Relaxed surfaces of ScPt7 (Fm-3m)

Miller indices refer to the conventional cell with roughly a = 8.0 Å. A slab's termination, or an adsorbate's site, needn't be the most stable one. Unless it was free, the lattice is the bulk crystal's, which may come from another functional.

A (111) slab (14 Pt and 2 Sc atoms), relaxed in RPBE with the first 8 atoms held:
16
Lattice="5.6793 0 0 -2.8396 4.9184 0 0 0 21.8556" pbc="T T F"
Pt 0 1.639 9.769
Pt 2.84 1.639 9.769
Pt -1.42 4.099 9.769
Pt 1.42 4.099 9.769
Pt 1.42 0.82 12.087
Pt 4.259 0.82 12.087
Sc 0 3.279 12.087
Pt 2.84 3.279 12.087
Sc 0 0 7.361
Pt 2.84 0.017 7.478
Pt 1.435 2.451 7.478
Pt 4.244 2.451 7.478
Pt 0 0 14.369
Pt -1.401 2.47 14.376
Pt 1.401 2.47 14.376
Pt 0 4.896 14.376

A (111) slab (14 Pt and 2 Sc atoms), relaxed in RPBE with the first 8 atoms held:
16
Lattice="5.6793 0 0 -2.8396 4.9184 0 0 0 21.8556" pbc="T T F"
Sc 0 0 6.111
Pt 2.84 0.017 6.228
Pt 1.435 2.451 6.228
Pt 4.244 2.451 6.228
Pt 0 1.639 8.519
Pt 2.84 1.639 8.519
Pt -1.42 4.099 8.519
Pt 1.42 4.099 8.519
Pt 1.424 0.822 10.813
Pt 4.256 0.822 10.813
Pt 2.84 3.274 10.813
Sc 0 3.279 10.951
Pt 0 0 13.101
Pt -1.409 2.465 13.145
Pt 1.409 2.465 13.145
Pt 0 4.906 13.145

A (111) slab with O added as an adsorbate (1 O, 14 Pt and 2 Sc atoms), relaxed in RPBE with the first 8 atoms held:
17
Lattice="5.6793 0 0 -2.8396 4.9184 0 0 0 21.8556" pbc="T T F"
Pt 0 0 6.236
Pt -1.401 2.47 6.23
Pt 1.401 2.47 6.23
Pt 0 4.896 6.23
Pt 1.42 0.82 8.519
Pt 4.259 0.82 8.519
Sc 0 3.279 8.519
Pt 2.84 3.279 8.519
Pt 0.023 1.627 10.817
Pt 2.848 1.644 10.785
Pt -1.419 4.125 10.818
Pt 1.446 4.114 10.898
Pt -1.416 2.461 13.019
Pt 1.451 2.547 13.128
Pt 0.092 4.901 13.128
Sc 0.06 0.035 13.436
O 1.556 0.898 14.427

A (111) slab with O added as an adsorbate (1 O, 14 Pt and 2 Sc atoms), relaxed in RPBE with the first 8 atoms held:
17
Lattice="5.6793 0 0 -2.8396 4.9184 0 0 0 21.8556" pbc="T T F"
Pt 0 0 6.236
Pt -1.401 2.47 6.23
Pt 1.401 2.47 6.23
Pt 0 4.896 6.23
Pt 1.42 0.82 8.519
Pt 4.259 0.82 8.519
Sc 0 3.279 8.519
Pt 2.84 3.279 8.519
Pt 0 1.635 10.812
Pt 2.84 1.677 10.797
Pt -1.444 4.104 10.839
Pt 1.444 4.104 10.839
Pt 2.84 0.048 13.023
Pt 1.456 2.458 13.136
Pt 4.224 2.458 13.136
Sc 2.84 4.905 13.417
O 0 1.7 14.457
